Relaxed structures: Fm-3m TiN(100) on Pm-3m ScAl3(111)

10 cells of TiN(100) on 3 of ScAl3(111), with [01-1] along [10-1]; the film is strained by +0.2% and −3.6% in the plane and +0.8% along its normal. The learned potential PET-MAD placed the film on the substrate, for up to three pairs of terminations. DFT then relaxed up to 6 Å on each side of the interface, with the rest of the substrate held and the rest of the film rigid, and the same atoms of each slab alone.

The interface (45 Al, 60 N, 15 Sc and 60 Ti atoms), relaxed in r2SCAN+rVV10:
180
Lattice="5.7692 0 0 -2.8846 14.9888 0 0 0 35.84" pbc="T T F"
Al 1.458 0.848 6.516
Al 4.307 0.847 6.518
Al 2.883 3.308 6.517
Al 1.422 5.843 6.518
Al 4.343 5.844 6.516
Al -0.002 8.304 6.517
Al -1.462 10.839 6.518
Al 1.458 10.84 6.516
Al 2.882 13.3 6.517
Sc -0.005 3.335 6.602
Sc 2.88 8.331 6.602
Sc -0.005 13.327 6.602
Al 2.882 0.013 8.916
Al 1.451 2.494 8.918
Al 4.314 2.494 8.918
Al -0.003 5.01 8.916
Al -1.434 7.49 8.918
Al 1.429 7.49 8.918
Al 2.882 10.006 8.916
Al -1.455 12.486 8.918
Al 1.451 12.487 8.918
Sc 5.766 0.001 8.98
Sc 2.882 4.997 8.98
Sc -0.003 9.994 8.98
Al 0 1.665 11.297
Sc 2.885 1.665 11.297
Al 1.442 4.164 11.297
Al 4.327 4.164 11.297
Sc 0 6.662 11.297
Al 2.885 6.662 11.297
Al -1.442 9.16 11.297
Al 1.442 9.16 11.297
Al 0 11.658 11.297
Sc 2.885 11.658 11.297
Al -1.442 14.156 11.297
Al 1.442 14.156 11.297
Sc -0.001 3.322 13.58
Al 1.437 5.824 13.637
Al 4.334 5.826 13.636
Al -0.001 8.373 13.624
Sc 2.884 8.37 13.617
Al 1.457 0.829 13.707
Al 4.314 0.828 13.708
Al 2.884 3.345 13.655
Al -1.446 10.845 13.701
Al 1.448 10.845 13.7
Sc 0 13.326 13.69
Al 2.885 13.328 13.757
Al -1.37 7.446 15.818
Al 1.37 7.447 15.816
Al 1.452 2.56 15.89
Al 4.318 2.561 15.889
Al -0.001 5.002 16.029
Sc 2.885 5.081 16.071
Al -1.467 12.447 16.076
Al 1.467 12.447 16.079
Sc 0 0.092 16.196
Sc 0 9.861 16.152
Al 2.883 9.794 16.425
Al 2.884 0.165 16.488
N -0.001 0.376 18.541
N -0.001 9.436 18.525
N 2.884 0.388 18.589
N 2.883 3.411 18.645
N 2.884 6.34 18.557
Ti -1.435 7.88 18.602
Ti 1.433 7.879 18.602
N 2.884 9.402 18.554
Ti 1.434 1.91 18.656
Ti 4.331 1.914 18.656
N -0.001 3.383 18.699
Ti 1.41 4.877 18.706
Ti 4.358 4.879 18.704
N -0.001 6.402 18.702
Ti -1.443 10.948 18.691
Ti 1.441 10.947 18.691
N -0.001 12.414 18.698
N 2.884 12.389 18.728
Ti -1.449 13.849 18.708
Ti 1.448 13.85 18.709
Ti -0.001 0.405 20.741
Ti 2.883 0.407 20.745
N 1.441 1.897 20.741
N 4.327 1.895 20.741
Ti 2.883 6.408 20.738
N -1.446 7.898 20.712
N 1.443 7.898 20.712
Ti -0.002 9.387 20.717
Ti 2.884 9.381 20.723
Ti -0.001 3.383 20.793
Ti 2.884 3.388 20.77
N 1.446 4.9 20.755
N 4.322 4.899 20.755
Ti -0.001 6.417 20.774
N -1.441 10.886 20.758
N 1.439 10.886 20.759
Ti -0.001 12.396 20.796
Ti 2.884 12.387 20.801
N -1.445 13.896 20.77
N 1.443 13.896 20.77
N -0.001 0.402 22.895
N 2.884 0.402 22.895
Ti 1.441 1.901 22.863
Ti 4.328 1.903 22.864
N -0.001 3.399 22.915
N 2.884 3.401 22.909
Ti 1.439 4.9 22.864
Ti 4.329 4.901 22.865
N -0.001 6.399 22.907
N 2.884 6.401 22.892
Ti -1.442 7.897 22.856
Ti 1.44 7.896 22.857
N -0.001 9.392 22.884
N 2.884 9.394 22.884
Ti -1.442 10.887 22.866
Ti 1.441 10.886 22.867
N -0.001 12.39 22.918
N 2.884 12.391 22.921
Ti -1.444 13.892 22.873
Ti 1.441 13.892 22.872
Ti -0.001 0.403 25.03
Ti 2.884 0.403 25.03
N 1.443 1.9 24.998
N 4.327 1.9 24.998
Ti -0.001 3.4 25.03
Ti 2.884 3.4 25.03
N 1.443 4.898 24.998
N 4.327 4.898 24.998
Ti -0.001 6.398 25.03
Ti 2.884 6.398 25.03
N -1.442 7.896 24.998
N 1.443 7.896 24.998
Ti -0.001 9.396 25.03
Ti 2.884 9.396 25.03
N -1.442 10.893 24.998
N 1.442 10.893 24.998
Ti -0.001 12.394 25.03
Ti 2.884 12.394 25.03
N -1.442 13.891 24.998
N 1.442 13.891 24.998
N -0.001 0.4 27.14
N 2.884 0.4 27.14
Ti 1.44 1.899 27.118
Ti 4.324 1.899 27.118
N -0.001 3.398 27.14
N 2.884 3.398 27.14
Ti 1.44 4.897 27.118
Ti 4.324 4.897 27.118
N -0.001 6.396 27.14
N 2.884 6.396 27.14
Ti -1.445 7.895 27.118
Ti 1.44 7.895 27.118
N -0.001 9.393 27.14
N 2.884 9.393 27.14
Ti -1.445 10.892 27.118
Ti 1.44 10.892 27.118
N -0.001 12.391 27.14
N 2.884 12.391 27.14
Ti -1.445 13.89 27.118
Ti 1.439 13.89 27.118
Ti -0.001 0.4 29.138
Ti 2.884 0.4 29.138
Ti -0.001 3.397 29.138
Ti 2.884 3.397 29.138
Ti -0.001 6.395 29.138
Ti 2.884 6.395 29.138
Ti -0.001 9.393 29.138
Ti 2.884 9.393 29.138
Ti -0.001 12.391 29.138
Ti 2.884 12.391 29.138
N 1.442 1.9 29.339
N 4.327 1.9 29.339
N 1.442 4.898 29.339
N 4.327 4.898 29.339
N -1.443 7.896 29.339
N 1.442 7.896 29.339
N -1.443 10.894 29.339
N 1.442 10.894 29.339
N -1.443 13.892 29.339
N 1.442 13.892 29.339

The strained slab of Fm-3m TiN(100) alone (60 N and 60 Ti atoms), relaxed in r2SCAN+rVV10:
120
Lattice="5.7692 0 0 -2.8846 14.9888 0 0 0 24" pbc="T T F"
N 0 0.415 6.63
N 2.884 0.415 6.63
N -0.001 3.413 6.63
N 2.884 3.413 6.63
N 0 6.41 6.63
N 2.884 6.41 6.63
N -0.001 9.408 6.63
N 2.884 9.408 6.63
N 0 12.406 6.63
N 2.884 12.406 6.63
Ti 1.442 1.914 6.818
Ti 4.326 1.914 6.818
Ti 1.442 4.912 6.819
Ti 4.326 4.912 6.818
Ti -1.443 7.909 6.818
Ti 1.442 7.909 6.818
Ti -1.443 10.907 6.818
Ti 1.442 10.907 6.818
Ti -1.443 13.905 6.819
Ti 1.442 13.905 6.818
Ti 0 0.415 8.843
Ti 2.884 0.415 8.843
N 1.442 1.914 8.8
N 4.326 1.914 8.8
Ti -0.001 3.413 8.843
Ti 2.884 3.413 8.843
N 1.442 4.912 8.8
N 4.326 4.912 8.8
Ti 0 6.41 8.843
Ti 2.884 6.411 8.843
N -1.443 7.909 8.8
N 1.442 7.909 8.8
Ti 0 9.408 8.843
Ti 2.884 9.408 8.843
N -1.443 10.907 8.8
N 1.442 10.907 8.8
Ti 0 12.406 8.843
Ti 2.884 12.406 8.843
N -1.443 13.905 8.8
N 1.442 13.905 8.8
Ti 1.442 1.914 10.894
Ti 4.326 1.914 10.894
Ti 1.442 4.912 10.894
Ti 4.327 4.912 10.894
Ti -1.442 7.91 10.894
Ti 1.442 7.909 10.894
Ti -1.442 10.907 10.894
Ti 1.442 10.907 10.894
Ti -1.442 13.905 10.894
Ti 1.442 13.905 10.894
N 0 0.415 10.967
N 2.885 0.415 10.967
N 0 3.413 10.967
N 2.884 3.413 10.967
N 0 6.41 10.967
N 2.885 6.411 10.967
N 0 9.408 10.967
N 2.884 9.408 10.967
N 0 12.406 10.967
N 2.885 12.406 10.967
N 1.443 1.913 13.05
N 4.327 1.913 13.05
N 1.443 4.911 13.05
N 4.327 4.911 13.05
N -1.442 7.909 13.05
N 1.443 7.909 13.05
N -1.442 10.907 13.05
N 1.443 10.907 13.05
N -1.442 13.905 13.05
N 1.443 13.905 13.05
Ti 0 0.416 13.082
Ti 2.884 0.416 13.082
Ti 0 3.414 13.082
Ti 2.884 3.414 13.082
Ti -0.001 6.412 13.082
Ti 2.884 6.412 13.082
Ti 0 9.409 13.082
Ti 2.884 9.409 13.082
Ti 0 12.407 13.082
Ti 2.884 12.407 13.082
N -0.001 0.414 15.192
N 2.884 0.414 15.192
Ti 1.44 1.913 15.17
Ti 4.324 1.913 15.17
N -0.001 3.411 15.192
N 2.884 3.411 15.192
Ti 1.44 4.91 15.17
Ti 4.324 4.91 15.17
N -0.001 6.409 15.192
N 2.884 6.409 15.192
Ti -1.445 7.908 15.17
Ti 1.44 7.908 15.17
N -0.001 9.407 15.192
N 2.884 9.407 15.192
Ti -1.445 10.906 15.17
Ti 1.44 10.906 15.17
N -0.001 12.405 15.192
N 2.884 12.405 15.192
Ti -1.445 13.904 15.17
Ti 1.44 13.904 15.17
Ti -0.001 0.413 17.189
Ti 2.884 0.413 17.189
Ti -0.001 3.411 17.189
Ti 2.884 3.411 17.189
Ti -0.001 6.409 17.189
Ti 2.884 6.409 17.189
Ti -0.001 9.406 17.189
Ti 2.884 9.406 17.189
Ti -0.001 12.404 17.189
Ti 2.884 12.404 17.189
N 1.442 1.914 17.391
N 4.327 1.914 17.391
N 1.442 4.912 17.391
N 4.327 4.912 17.391
N -1.443 7.909 17.391
N 1.442 7.909 17.391
N -1.443 10.907 17.391
N 1.442 10.907 17.391
N -1.443 13.905 17.391
N 1.442 13.905 17.391
